Relaxed structures from a DFT study of interstitial H in amorphous In-Ga-Zn oxide (In:Ga:Zn = 3:2:1)

They can include metastable forms and reference structures, such as a clean host or a free molecule. Learned potentials proposed many of the starting structures, and made any amorphous part.

A periodic cell (Ga24HIn36O102Zn12, charge +1), relaxed in r2SCAN:
175
Lattice="13.0278 0 0 0 13.0278 0 0 0 13.0278" pbc="T T T"
Zn 0.727 8.605 0.03
Ga 2.722 5.57 0.201
O 7.566 5.949 0.171
O 8.496 10.141 0.237
In 3.674 0.799 0.322
O 8.906 0.962 0.27
O 7.05 2.892 0.348
In 6.261 10.979 0.262
O 9.767 7.902 0.633
O 4.422 6.073 0.762
O 4.003 2.948 0.924
In 12.767 5.035 0.899
Ga 10.329 9.761 0.855
O 10.918 11.504 1.022
O 5.76 12.876 1.129
Ga 2.815 10.63 1.198
In 10.443 2.356 1.288
In 7.649 8.202 1.281
O 1.764 4.672 1.425
O 1.122 9.928 1.365
Zn 7.522 4.453 1.557
O 0.256 12.823 1.703
In 7.423 1.163 1.771
O 3.524 8.675 1.888
O 11.716 3.739 2.038
O 9.295 5.463 2.125
Ga 2.661 3.134 2.186
O 6.533 10.126 2.213
O 3.158 0.695 2.345
H 11.933 0.572 2.366
O 1.099 2.24 2.434
O 12.375 6.537 2.372
In 12.618 10.942 2.353
O 8.725 2.752 2.502
Ga 4.906 6.043 2.557
In 10.424 7.261 2.609
O 11.144 9.402 2.611
O 3.879 11.09 2.645
O 11.243 1.098 2.861
O 6.157 4.755 2.945
O 5.899 7.604 2.909
Ga 4.952 9.405 2.881
Ga 1.43 0.455 3.001
O 8.42 12.74 3.069
O 8.587 8.227 3.162
In 4.889 12.9 3.199
O 6.216 1.536 3.506
Zn 2.725 7.84 3.494
In 12.649 2.919 3.733
O 3.517 6.104 3.732
Zn 7.538 11.142 3.834
O 3.473 3.176 3.858
In 9.207 4.271 3.862
O 1.186 11.622 3.886
Ga 10.057 12.989 3.853
O 11.39 11.728 4.151
In 5.549 3.333 4.419
In 12.843 6.416 4.399
O 0.715 4.551 4.513
In 7.239 7.391 4.515
O 1.125 8.036 4.474
O 4.031 9.203 4.504
Zn 2.944 11.049 4.49
O 0.564 1.077 4.69
O 11.05 3.957 4.705
O 5.882 11.718 4.739
O 11.037 7.58 4.756
In 10.723 9.709 4.807
Zn 7.796 1.419 4.929
O 3.588 12.93 5.014
In 2.672 4.685 5.104
O 7.617 3.567 5.176
O 8.724 6.043 5.182
O 8.921 10.72 5.16
O 9.65 1.029 5.283
In 12.935 12.161 5.54
O 6.867 8.886 5.998
In 2.183 1.194 6.055
O 12.51 10.176 6.12
O 6.387 1.249 6.247
O 4.493 4.048 6.19
In 1.268 9.048 6.216
Ga 5.185 12.91 6.164
In 4.885 9.663 6.32
O 6.349 6.258 6.367
Ga 11.437 4.292 6.452
Ga 7.78 4.961 6.472
O 12.335 5.945 6.604
O 2.453 6.144 6.625
In 10.17 6.953 6.626
O 2.8 10.373 6.578
Zn 10.559 1.38 6.944
O 12.082 2.696 7.021
O 1.868 2.98 7.12
Zn 4.436 5.96 7.078
O 10.191 9.057 7.054
In 8.364 10.26 7.122
O 9.857 4.857 7.234
O 1.087 12.741 7.172
O 3.831 0.82 7.393
O 5.137 11.447 7.4
Ga 6.761 7.751 7.603
Ga 0.961 6.25 7.711
Zn 7.18 1.988 7.821
O 4.819 7.917 7.761
In 3.867 2.991 7.947
O 0.491 8.103 7.87
O 7.431 4.088 8.036
O 8.465 7.038 7.992
Zn 11.834 9.524 7.971
In 3.095 11.921 8.119
O 11.221 12.928 8.082
O 9.066 1.8 8.197
Ga 0.335 3.075 8.305
O 7.919 11.903 8.387
O 7.083 9.335 8.6
O 0.671 4.852 8.926
O 4.366 4.974 8.885
O 5.656 2.305 9.039
In 9.327 3.803 9.105
In 0 12.711 9.119
In 9.475 12.945 9.281
O 2.457 7.118 9.37
Ga 4.008 8.217 9.414
O 12.39 10.589 9.403
In 6.091 11.087 9.353
O 11.322 3.704 9.562
O 4.022 9.995 9.621
O 0.247 1.843 9.742
O 1.879 12.101 9.735
O 3.115 2.318 9.81
In 6.273 4.318 9.764
Ga 8.618 7.058 9.848
Zn 0.917 8.262 9.898
O 4.573 12.468 10.04
Ga 4.595 1.254 10.158
O 6.93 6.405 10.194
O 12.233 7.444 10.166
Ga 3.409 5.749 10.272
In 12.099 5.425 10.49
O 9.719 5.728 10.515
O 7.9 3.23 10.575
O 9.228 8.522 10.789
O 9.883 1.217 10.904
O 9.748 11.469 10.886
O 4.466 7.202 10.973
In 1.683 2.927 11.142
In 11.598 2.444 11.197
Ga 12.674 10.493 11.208
In 2.997 11.101 11.16
O 1.327 9.609 11.291
O 6.858 10.874 11.287
Ga 8.558 10.14 11.365
O 5.423 4.704 11.648
O 2.652 4.759 11.564
Zn 10.97 7.914 11.603
O 12.655 12.301 11.578
O 4.997 1.594 11.907
O 12.993 3.956 11.863
Ga 6.242 6.45 11.939
Ga 8.514 2.357 12.031
In 10.454 12.705 12.435
O 11.585 6.136 12.545
O 11.868 9.397 12.518
O 1.788 1.517 12.598
O 9.939 3.501 12.565
Ga 5.341 3.239 12.736
In 9.577 5.601 12.797
O 2.053 7.252 12.816
O 6.183 8.156 12.82
O 4.18 10.241 12.815
In 4.049 8.114 12.947
Ga 0.505 0.261 12.956
O 11.836 1.302 12.952
O 2.418 12.083 12.995

A periodic cell (Ga24HIn36O102Zn12, charge +1), relaxed in HSE06:
175
Lattice="13.0278 0 0 0 13.0278 0 0 0 13.0278" pbc="T T T"
Zn 0.756 8.635 0.013
Ga 2.721 5.589 0.183
O 7.587 5.899 0.158
O 8.516 10.147 0.242
In 3.633 0.815 0.315
O 8.913 0.972 0.287
O 7.039 2.869 0.346
In 6.246 11.009 0.26
O 9.768 7.907 0.642
O 4.413 6.072 0.776
Ga 10.354 9.755 0.843
O 3.969 2.951 0.887
In 12.753 5.046 0.908
O 10.943 11.496 1.002
O 5.79 12.885 1.139
Ga 2.837 10.64 1.184
In 10.438 2.367 1.293
In 7.666 8.258 1.282
O 1.748 4.699 1.398
O 1.137 9.954 1.354
Zn 7.527 4.446 1.558
O 0.265 12.836 1.701
In 7.432 1.169 1.781
O 3.538 8.686 1.894
O 11.741 3.719 2.024
O 9.31 5.463 2.147
Ga 2.655 3.177 2.164
O 6.535 10.125 2.184
O 3.162 0.685 2.336
In 12.626 10.954 2.336
H 11.936 0.589 2.369
O 1.119 2.258 2.447
O 12.354 6.529 2.39
O 8.724 2.769 2.498
Ga 4.91 6.063 2.564
In 10.414 7.265 2.607
O 11.159 9.415 2.609
O 3.899 11.102 2.625
O 11.249 1.11 2.858
O 6.155 4.77 2.939
O 5.892 7.621 2.943
Ga 4.96 9.422 2.882
Ga 1.438 0.47 2.997
O 8.438 12.764 3.085
O 8.582 8.223 3.155
In 4.894 12.919 3.183
O 6.211 1.556 3.503
Zn 2.736 7.866 3.51
In 12.666 2.939 3.728
O 3.524 6.129 3.739
O 3.493 3.239 3.809
Zn 7.554 11.17 3.85
In 9.205 4.277 3.869
O 1.191 11.618 3.872
Ga 10.074 13.015 3.864
O 11.39 11.735 4.155
In 5.548 3.354 4.396
In 12.835 6.432 4.4
O 0.717 4.57 4.511
In 7.245 7.405 4.514
O 1.14 8.019 4.513
O 4.038 9.251 4.51
Zn 2.965 11.066 4.474
O 0.584 1.075 4.683
O 11.044 3.938 4.697
O 5.89 11.759 4.698
O 11.023 7.592 4.754
In 10.725 9.713 4.799
Zn 7.789 1.419 4.935
O 3.589 12.938 5.01
In 2.678 4.703 5.078
O 7.609 3.579 5.17
O 8.707 6.052 5.189
O 8.919 10.682 5.176
O 9.651 1.03 5.297
In 12.954 12.147 5.508
O 6.843 8.872 5.996
In 2.174 1.164 6.075
O 12.502 10.177 6.11
Ga 5.19 12.893 6.149
O 4.473 4.017 6.178
In 1.251 9.06 6.232
O 6.405 1.21 6.265
Ga 11.418 4.294 6.441
O 6.342 6.245 6.384
In 4.857 9.621 6.355
Ga 7.769 4.959 6.475
O 12.311 5.947 6.575
O 2.446 6.099 6.639
In 10.149 6.956 6.615
O 2.791 10.355 6.604
Zn 10.552 1.373 6.967
O 12.061 2.712 7.035
O 1.864 2.936 7.136
Zn 4.43 5.934 7.094
O 10.187 9.044 7.065
In 8.366 10.241 7.134
O 9.846 4.863 7.228
O 1.064 12.722 7.156
O 3.827 0.801 7.391
O 5.14 11.424 7.379
Ga 6.759 7.74 7.595
Ga 0.927 6.23 7.677
Zn 7.164 1.977 7.835
O 4.819 7.906 7.775
In 3.857 2.979 7.947
O 0.495 8.082 7.862
O 7.432 4.082 8.041
O 8.462 7.045 8.001
Zn 11.83 9.525 7.971
In 3.116 11.912 8.117
O 11.216 12.944 8.129
O 9.051 1.784 8.217
Ga 0.334 3.065 8.297
O 7.941 11.868 8.413
O 7.066 9.332 8.583
O 0.626 4.849 8.896
O 4.371 4.955 8.894
O 5.639 2.308 9.046
In 9.313 3.783 9.095
In 0.008 12.704 9.112
In 9.474 12.941 9.301
O 2.489 7.126 9.39
Ga 4.032 8.212 9.439
O 12.375 10.598 9.403
In 6.098 11.079 9.353
O 11.281 3.706 9.589
O 4.046 9.988 9.638
O 0.235 1.846 9.738
O 1.884 12.077 9.709
O 3.105 2.315 9.812
In 6.276 4.31 9.768
Ga 8.614 7.062 9.855
Zn 0.932 8.23 9.902
O 4.58 12.463 10.012
Ga 4.582 1.247 10.154
O 6.941 6.382 10.209
O 12.254 7.416 10.181
Ga 3.43 5.75 10.279
In 12.085 5.411 10.495
O 9.73 5.761 10.537
O 7.903 3.234 10.579
O 9.22 8.535 10.782
O 9.869 1.219 10.919
O 9.731 11.486 10.908
O 4.491 7.191 10.987
In 1.674 2.93 11.138
In 2.997 11.092 11.148
In 11.589 2.438 11.193
Ga 12.673 10.5 11.201
O 1.323 9.62 11.273
O 6.852 10.865 11.298
Ga 8.557 10.146 11.377
O 5.422 4.683 11.648
O 2.639 4.766 11.553
Zn 10.97 7.908 11.584
O 12.656 12.302 11.579
O 12.984 3.946 11.843
O 4.97 1.571 11.908
Ga 8.517 2.361 12.037
Ga 6.261 6.418 11.953
In 10.437 12.712 12.448
O 11.87 9.392 12.5
O 1.759 1.51 12.579
O 9.932 3.501 12.579
O 11.582 6.12 12.558
Ga 5.339 3.213 12.729
In 9.581 5.595 12.79
O 2.087 7.28 12.811
O 6.205 8.11 12.845
O 4.194 10.226 12.806
O 11.814 1.303 12.945
Ga 0.466 0.279 12.953
In 4.083 8.109 12.965
O 2.461 12.08 12.972

A periodic cell (Ga24In36O102Zn12), relaxed in r2SCAN:
174
Lattice="13.0278 0 0 0 13.0278 0 0 0 13.0278" pbc="T T T"
Zn 0.744 8.621 0.046
Ga 2.745 5.58 0.202
O 7.583 5.918 0.166
O 8.496 10.173 0.238
In 3.666 0.826 0.319
O 8.918 0.975 0.291
O 7.034 2.885 0.323
In 6.255 11.013 0.263
O 9.775 7.939 0.633
O 4.441 6.088 0.768
Ga 10.341 9.79 0.848
O 3.992 2.979 0.906
In 12.796 5.086 0.896
O 10.92 11.532 1.002
O 5.77 12.908 1.129
Ga 2.802 10.67 1.174
In 10.5 2.314 1.344
In 7.663 8.242 1.291
O 1.783 4.708 1.436
O 1.125 9.942 1.372
Zn 7.52 4.444 1.56
O 0.43 12.747 1.604
In 7.429 1.201 1.777
O 3.536 8.682 1.895
O 11.688 3.835 1.998
O 9.298 5.55 2.144
Ga 2.657 3.143 2.189
O 6.537 10.16 2.209
O 3.15 0.756 2.35
In 12.603 11.026 2.343
O 1.071 2.285 2.387
O 8.676 2.865 2.437
O 12.408 6.606 2.358
Ga 4.912 6.074 2.569
In 10.447 7.312 2.616
O 11.152 9.451 2.606
O 3.875 11.122 2.618
O 6.157 4.781 2.947
O 5.907 7.638 2.918
Ga 4.952 9.443 2.876
Ga 1.383 0.511 2.956
O 11.228 1.332 3.023
O 8.444 12.86 3.149
O 8.6 8.282 3.167
In 4.875 12.936 3.188
O 6.201 1.571 3.496
Zn 2.709 7.863 3.482
In 12.574 2.906 3.688
O 3.526 6.135 3.746
Zn 7.577 11.218 3.843
Ga 10.14 0.143 3.86
O 3.482 3.2 3.853
In 9.207 4.311 3.85
O 1.163 11.618 3.891
O 11.368 11.78 4.158
In 5.563 3.36 4.426
In 12.821 6.385 4.391
O 0.707 4.525 4.497
In 7.253 7.443 4.517
O 1.126 8 4.492
O 4.022 9.253 4.497
Zn 2.927 11.069 4.461
O 0.605 1.094 4.671
O 11.068 4.135 4.681
O 5.908 11.781 4.709
O 11.048 7.62 4.761
In 10.723 9.757 4.793
Zn 7.776 1.358 4.907
O 3.589 12.925 5.014
In 2.658 4.698 5.091
O 7.628 3.596 5.176
O 8.716 6.089 5.193
O 8.894 10.681 5.173
O 9.6 1.007 5.397
In 12.931 12.197 5.52
In 2.189 1.213 6.037
O 6.837 8.9 6.015
O 12.491 10.21 6.123
Ga 5.187 12.92 6.15
O 6.368 1.28 6.238
O 4.49 4.061 6.186
In 1.237 9.074 6.194
In 4.847 9.652 6.339
Ga 11.43 4.326 6.45
O 6.343 6.271 6.383
Ga 7.783 4.985 6.47
O 12.343 5.97 6.614
O 2.459 6.137 6.633
In 10.17 6.983 6.623
O 2.781 10.374 6.591
Zn 10.555 1.409 6.991
O 12.072 2.725 7.007
O 1.866 2.994 7.117
Zn 4.435 5.965 7.075
O 10.189 9.074 7.077
In 8.358 10.263 7.134
O 9.853 4.885 7.241
O 1.075 12.769 7.168
O 3.829 0.838 7.382
O 5.131 11.456 7.38
Ga 6.755 7.758 7.613
Ga 0.966 6.271 7.71
Zn 7.184 2.015 7.798
O 4.809 7.923 7.77
In 3.867 3.007 7.937
O 0.502 8.124 7.867
O 7.431 4.109 8.035
O 8.465 7.059 8.002
Zn 11.831 9.543 7.975
In 3.082 11.945 8.093
O 11.216 12.958 8.128
O 9.053 1.828 8.237
Ga 0.333 3.095 8.292
O 7.912 11.915 8.389
O 7.076 9.343 8.612
O 0.67 4.87 8.923
O 4.369 4.988 8.887
O 5.659 2.32 9.031
In 9.32 3.837 9.119
In 0.003 12.728 9.133
In 6.088 11.102 9.344
In 9.457 12.968 9.296
O 2.454 7.131 9.379
Ga 4.004 8.226 9.424
O 12.41 10.591 9.405
O 11.319 3.725 9.557
O 4.037 10.005 9.611
O 0.244 1.871 9.733
O 1.888 12.109 9.722
O 3.115 2.337 9.795
In 6.274 4.326 9.764
Ga 8.624 7.07 9.857
Zn 0.912 8.289 9.889
O 4.58 12.485 10.017
Ga 4.591 1.269 10.144
O 6.935 6.413 10.198
O 12.227 7.471 10.158
Ga 3.418 5.764 10.277
In 12.094 5.453 10.482
O 9.727 5.743 10.522
O 7.905 3.262 10.597
O 9.225 8.542 10.792
O 9.874 1.24 10.918
O 9.737 11.488 10.885
O 4.472 7.217 10.975
In 1.676 2.955 11.118
In 3.026 11.111 11.14
In 11.583 2.487 11.209
Ga 12.692 10.509 11.211
O 1.344 9.623 11.291
O 6.851 10.893 11.285
Ga 8.551 10.158 11.368
O 12.661 12.324 11.543
O 5.414 4.72 11.641
O 2.659 4.772 11.564
Zn 10.966 7.933 11.611
O 4.987 1.606 11.893
O 12.998 3.991 11.851
Ga 6.266 6.444 11.951
Ga 8.523 2.382 12.056
In 10.452 12.732 12.428
O 11.592 6.169 12.54
O 11.878 9.417 12.514
O 1.795 1.531 12.554
O 9.96 3.497 12.594
Ga 5.334 3.248 12.721
O 2.067 7.262 12.819
O 6.209 8.145 12.825
O 4.204 10.231 12.812
Ga 0.487 0.311 12.922
O 11.849 1.319 12.932
In 9.607 5.591 12.857
O 2.5 12.098 12.944
In 4.067 8.123 12.956

A periodic cell (Ga24HIn36O102Zn12, charge -1), relaxed in r2SCAN:
175
Lattice="13.0278 0 0 0 13.0278 0 0 0 13.0278" pbc="T T T"
Zn 0.714 8.636 0.006
Ga 2.747 5.635 0.124
O 7.583 5.923 0.156
In 3.681 0.846 0.322
O 7.051 2.873 0.317
O 8.518 10.156 0.267
In 6.24 11.021 0.265
O 8.97 0.992 0.365
O 9.758 7.904 0.647
O 4.447 6.116 0.719
Ga 10.387 9.761 0.848
O 3.984 3.023 0.866
In 12.784 5.103 0.871
O 10.967 11.499 1.063
O 5.757 12.918 1.134
Ga 2.777 10.671 1.175
In 10.504 2.352 1.333
In 7.663 8.261 1.298
O 1.102 9.947 1.348
O 1.792 4.821 1.402
Zn 7.561 4.45 1.544
O 0.537 12.702 1.747
In 7.442 1.2 1.789
O 3.531 8.685 1.888
O 11.667 3.883 2.003
Ga 2.669 3.295 2.138
O 9.259 5.555 2.182
O 6.507 10.173 2.197
O 1.066 2.444 2.331
O 3.189 0.806 2.351
O 12.388 6.597 2.36
O 8.676 2.868 2.461
Ga 4.917 6.089 2.525
In 12.637 10.98 2.47
In 10.423 7.293 2.634
O 11.163 9.395 2.612
O 3.82 11.138 2.631
Ga 1.426 0.745 2.893
O 6.142 4.773 2.876
O 5.919 7.639 2.897
Ga 4.937 9.449 2.873
O 11.282 1.352 2.991
O 8.453 12.823 3.105
O 8.59 8.322 3.193
In 4.884 12.921 3.192
O 6.194 1.573 3.506
Zn 2.724 7.843 3.497
In 12.541 2.951 3.686
O 3.546 6.106 3.721
Ga 10.141 0.175 3.799
O 3.469 3.229 3.803
In 9.191 4.308 3.882
Zn 7.596 11.232 3.878
O 11.317 11.783 4.1
O 0.991 11.009 4.296
In 5.54 3.396 4.362
In 12.793 6.377 4.396
O 0.7 4.511 4.503
In 7.24 7.465 4.526
O 1.171 7.884 4.542
O 4.036 9.24 4.489
Zn 2.895 11.083 4.462
O 0.687 0.977 4.6
O 11.065 4.189 4.698
O 5.915 11.773 4.697
O 11 7.608 4.772
In 10.663 9.749 4.76
Zn 7.748 1.42 4.899
O 3.608 12.893 4.999
In 2.654 4.678 5.097
O 7.574 3.616 5.165
O 8.676 6.082 5.221
O 8.874 10.675 5.231
O 9.589 1.172 5.254
In 12.731 12.21 5.657
In 2.217 1.143 6.03
O 6.82 8.895 6.041
In 1.112 9.305 5.983
O 4.515 4.016 6.156
O 12.259 10.157 6.18
Ga 5.22 12.884 6.166
O 6.451 1.19 6.299
O 6.288 6.271 6.359
In 4.813 9.619 6.356
Ga 11.473 4.362 6.47
Ga 7.705 4.994 6.47
O 12.367 6.011 6.599
O 2.499 6.066 6.646
In 10.135 6.966 6.64
O 2.814 10.31 6.659
Zn 10.575 1.422 6.868
O 12.123 2.76 6.989
O 1.925 2.959 7.066
Zn 4.428 5.95 7.066
O 1.227 12.673 7.133
O 10.1 8.979 7.221
In 8.377 10.251 7.199
O 9.903 4.899 7.274
O 11.52 12.823 7.293
O 3.883 0.81 7.371
O 5.18 11.426 7.397
Ga 6.726 7.761 7.626
Ga 0.994 6.364 7.666
Zn 7.265 1.951 7.841
O 4.809 7.911 7.799
O 0.575 8.22 7.765
In 3.925 2.962 7.908
O 7.461 4.061 8.019
O 8.377 6.971 8.005
Zn 11.814 9.446 7.999
In 3.091 11.905 8.108
O 9.169 1.78 8.238
Ga 0.414 3.131 8.247
O 8.019 11.907 8.479
O 7.072 9.338 8.648
O 0.679 4.915 8.863
O 4.394 4.963 8.866
In 12.991 12.715 8.933
O 5.715 2.291 9.039
In 9.345 3.851 9.122
O 2.443 7.131 9.343
In 9.592 12.966 9.344
Ga 3.978 8.24 9.426
O 12.349 10.606 9.391
In 6.102 11.103 9.367
O 11.321 3.714 9.592
O 4.028 10.015 9.642
H 11.403 0.213 9.717
O 0.325 1.932 9.688
O 1.832 12.124 9.713
O 3.171 2.354 9.797
In 6.293 4.327 9.754
Zn 0.905 8.353 9.785
Ga 8.591 7.08 9.852
O 12.24 7.459 10.049
O 4.574 12.479 10.027
Ga 4.622 1.263 10.146
Ga 3.411 5.758 10.222
O 6.915 6.413 10.217
In 12.148 5.439 10.458
O 9.737 5.788 10.516
O 7.928 3.315 10.602
O 9.213 8.553 10.775
O 9.786 1.295 11.01
O 4.449 7.211 10.963
O 9.763 11.49 10.967
In 1.693 2.922 11.115
In 2.966 11.134 11.135
In 11.621 2.423 11.184
O 1.319 9.623 11.247
Ga 12.668 10.523 11.191
O 6.864 10.904 11.309
Ga 8.567 10.165 11.403
O 2.637 4.784 11.517
Zn 10.984 7.931 11.49
O 5.409 4.711 11.628
O 12.67 12.242 11.752
O 5.011 1.597 11.9
O 13.008 3.974 11.853
Ga 6.243 6.44 11.966
Ga 8.552 2.403 12.064
O 11.626 6.202 12.492
O 11.854 9.376 12.476
In 10.502 12.727 12.502
O 1.794 1.532 12.597
O 9.962 3.549 12.617
Ga 5.359 3.25 12.709
In 9.617 5.648 12.818
O 2.073 7.314 12.771
O 6.206 8.161 12.818
O 4.18 10.266 12.808
In 4.067 8.161 12.933
Ga 0.542 0.242 13.008
O 11.898 1.322 12.96
O 2.478 12.119 12.96

A periodic cell (Ga24HIn36O102Zn12, charge -1), relaxed in HSE06:
175
Lattice="13.0278 0 0 0 13.0278 0 0 0 13.0278" pbc="T T T"
Ga 2.733 5.649 0.094
O 7.611 5.772 0.097
In 6.135 11.086 0.211
In 3.633 0.872 0.324
O 7.039 2.823 0.316
O 8.598 10.166 0.262
O 8.987 1.002 0.406
O 4.423 6.102 0.725
O 9.733 7.882 0.661
O 3.948 3.033 0.838
Ga 10.426 9.743 0.822
In 12.758 5.135 0.873
O 11.02 11.481 1.049
Ga 2.783 10.67 1.147
O 5.77 12.941 1.148
In 10.492 2.374 1.341
In 7.667 8.398 1.299
O 1.105 9.967 1.323
O 1.759 4.848 1.366
Zn 7.573 4.435 1.556
O 0.558 12.714 1.742
In 7.456 1.193 1.815
O 3.515 8.677 1.866
O 11.665 3.896 1.985
O 6.417 10.096 1.998
Ga 2.647 3.341 2.111
O 1.068 2.462 2.335
O 9.216 5.569 2.255
O 3.196 0.799 2.351
O 12.34 6.597 2.382
O 8.674 2.869 2.489
Ga 4.915 6.096 2.523
In 12.652 10.993 2.45
In 10.38 7.294 2.638
O 11.184 9.394 2.603
O 3.825 11.14 2.6
O 6.109 4.753 2.847
Ga 4.924 9.434 2.834
Ga 1.435 0.767 2.889
O 5.905 7.635 2.934
O 11.307 1.395 2.993
O 8.582 8.374 3.199
In 4.889 12.915 3.179
O 8.5 12.851 3.154
O 6.191 1.568 3.523
Zn 2.723 7.848 3.493
In 12.542 3 3.664
O 3.534 6.11 3.707
Ga 10.19 0.232 3.824
O 3.454 3.266 3.762
In 9.18 4.321 3.91
O 11.328 11.801 4.089
Zn 7.719 11.444 4.216
In 5.506 3.399 4.32
O 0.993 10.99 4.285
In 12.776 6.407 4.398
Zn 2.902 11.081 4.437
O 0.692 4.54 4.488
In 7.253 7.498 4.516
O 1.17 7.886 4.547
O 4.044 9.269 4.467
O 0.724 0.957 4.598
O 11.05 4.184 4.708
In 10.699 9.757 4.715
O 5.921 11.775 4.687
O 10.956 7.622 4.787
Zn 7.766 1.512 4.929
O 3.632 12.885 4.992
In 2.647 4.69 5.069
O 7.537 3.632 5.154
O 9.61 1.207 5.273
O 8.633 6.089 5.254
O 8.967 10.641 5.398
In 12.761 12.19 5.637
In 2.229 1.116 6.033
O 6.813 8.889 6.04
In 1.116 9.304 5.981
O 4.492 3.973 6.132
O 12.253 10.134 6.164
Ga 5.224 12.879 6.172
O 6.519 1.109 6.334
In 4.812 9.613 6.34
O 6.232 6.265 6.353
Ga 11.485 4.384 6.469
Ga 7.628 5.005 6.465
O 2.486 6.034 6.64
O 12.381 6.027 6.565
In 10.103 6.961 6.652
O 2.818 10.286 6.651
Zn 10.594 1.418 6.899
O 12.115 2.788 7.007
O 1.928 2.916 7.072
Zn 4.399 5.936 7.071
O 1.261 12.636 7.114
O 11.598 12.848 7.248
O 9.943 4.93 7.304
In 8.468 10.177 7.347
O 3.896 0.801 7.36
O 10.132 8.892 7.401
O 5.173 11.409 7.39
Ga 0.979 6.355 7.646
Ga 6.69 7.756 7.602
O 4.79 7.921 7.788
O 0.604 8.217 7.764
Zn 7.263 1.935 7.872
In 3.918 2.95 7.905
O 7.469 4.053 8.009
O 8.319 6.958 7.997
Zn 11.878 9.41 8.014
In 3.098 11.883 8.089
Ga 0.425 3.118 8.239
O 9.172 1.764 8.264
O 8.046 11.856 8.549
O 7.043 9.315 8.661
O 0.647 4.909 8.835
O 4.403 4.943 8.861
In 12.998 12.707 8.903
O 5.704 2.289 9.048
In 9.344 3.852 9.106
O 2.468 7.115 9.338
Ga 3.988 8.237 9.428
O 12.332 10.639 9.386
In 6.091 11.086 9.369
In 9.566 12.983 9.407
O 11.285 3.717 9.638
O 4.024 10.011 9.644
H 11.384 0.227 9.667
O 0.313 1.935 9.685
O 1.841 12.122 9.683
O 3.161 2.345 9.79
In 6.301 4.314 9.752
Ga 8.563 7.096 9.838
Zn 0.943 8.313 9.805
O 12.278 7.43 10.046
O 4.588 12.472 10.019
Ga 4.608 1.254 10.145
Ga 3.44 5.752 10.222
O 6.92 6.373 10.227
In 12.157 5.423 10.454
O 9.747 5.846 10.509
O 7.941 3.315 10.592
O 9.193 8.575 10.75
O 4.462 7.206 10.95
O 9.756 11.516 11.002
O 9.777 1.301 11.05
In 1.683 2.921 11.104
In 2.946 11.134 11.113
In 11.612 2.424 11.197
O 1.301 9.643 11.225
Ga 12.654 10.543 11.179
O 6.858 10.893 11.321
Zn 10.977 7.928 11.42
Ga 8.573 10.179 11.42
O 2.625 4.785 11.495
O 5.397 4.678 11.618
O 13.005 3.969 11.838
O 12.663 12.254 11.754
O 4.972 1.578 11.904
Ga 6.278 6.375 11.978
Ga 8.548 2.422 12.081
O 11.843 9.362 12.438
O 11.624 6.197 12.482
In 10.489 12.731 12.54
O 1.763 1.532 12.584
O 9.95 3.561 12.637
Ga 5.354 3.224 12.71
O 2.096 7.334 12.737
In 9.617 5.665 12.765
O 6.239 8.061 12.831
O 4.151 10.232 12.762
In 4.11 8.136 12.931
O 2.518 12.123 12.938
Ga 0.505 0.262 13.012
O 11.877 1.329 12.969
Zn 0.737 8.659 13.002
